Relaxed surfaces of HfSm3Se4O25H11 (P1)

Miller indices refer to the conventional cell with roughly a = 9.4 Å, b = 7.1 Å, c = 7.5 Å, alpha = 104.7°, beta = 87.6°, gamma = 89.2°. A slab's termination, or an adsorbate's site, needn't be the most stable one. Unless it was free, the lattice is the bulk crystal's, which may come from another functional.

A (001) slab (22 H, 2 Hf, 50 O, 8 Se and 6 Sm atoms), relaxed in r2SCAN+rVV10 with the first 42 atoms held:
88
Lattice="7.1155 0 0 -0.1389 9.4218 0 0 0 30.1369" pbc="T T F"
Sm 1.632 2.786 12.087
O 2.715 7.678 12.24
Hf 4.96 7.357 12.281
O 6.433 2.849 12.449
O 3.938 2.966 12.425
O 0.124 7.479 12.439
O 1.642 4.981 12.582
O 5.165 0.05 12.657
O 5.329 5.253 12.7
O 1.425 0.469 12.88
Se 1.419 8.301 13.132
Se 5.212 3.696 13.217
H 1.651 5.201 13.52
O 4.916 0.738 13.886
O 4.753 7.38 14.262
H 5.77 0.648 14.375
O 1.488 2.854 14.518
H 4.098 6.765 14.637
O 1.595 7.91 14.691
O 5.173 3.539 14.808
H 1.066 2.064 14.909
H 3.725 0.701 15.015
H 2.206 3.091 15.122
H 6.161 6.417 15.056
H 0.568 6.514 15.223
O 2.819 5.445 15.342
O 7.059 0.743 15.371
O 6.924 5.952 15.468
H 2.389 9.294 15.518
O 3.063 0.659 15.748
H 6.587 3.456 16.52
Se 6.82 0.317 16.917
Se 3.094 5.034 16.876
O 3.087 3.416 17.077
H 3.727 7.884 17.095
O 6.449 8.154 17.113
O 6.856 3.688 17.418
O 4.455 5.76 17.465
O 5.551 1.158 17.581
O 0.964 0.892 17.834
O 1.982 5.799 17.896
Sm 6.714 5.878 17.928
H 1.788 7.08 7.86
H 5.07 2.176 7.958
H 2.888 5.983 8.001
O 2.04 1.038 8.06
H 3.865 1.219 8.104
O 4.575 5.617 8.08
O 1.953 6.202 8.22
O 4.807 1.339 8.357
H 1.528 3.671 9.257
Se 1.663 0.625 9.576
Se 5.009 5.322 9.606
O 1.256 8.449 9.737
H 5.636 8.163 9.809
O 5.169 3.726 9.878
O 6.383 6.127 10.048
O 1.727 4.013 10.132
O 0.359 1.468 10.184
O 5.173 8.582 10.542
O 2.869 1.165 10.598
O 3.919 6.085 10.652
Sm 1.513 6.199 10.665
Sm 5.187 1.474 10.809
O 3.262 8.287 17.834
Sm 3.27 1.169 18.101
Sm 6.807 2.445 19.401
O 0.777 7.344 19.544
O 2.016 2.719 19.552
Hf 3.06 7.1 19.551
O 5.31 7.199 19.602
O 4.487 2.543 19.879
O 6.781 4.636 19.895
O 3.44 4.995 19.991
O 2.938 9.183 19.95
O 6.581 0.136 20.237
Se 3.206 3.442 20.469
Se 6.581 7.948 20.456
H 6.671 5.018 20.771
O 2.651 0.271 21.225
O 2.994 7.23 21.523
O 0.218 2.329 21.823
H 2.671 8.877 21.765
H 0.218 1.39 22.048
O 2.901 3.355 22.039
O 6.656 7.457 21.971
H 1.095 2.659 22.093
H 2.989 6.485 22.128
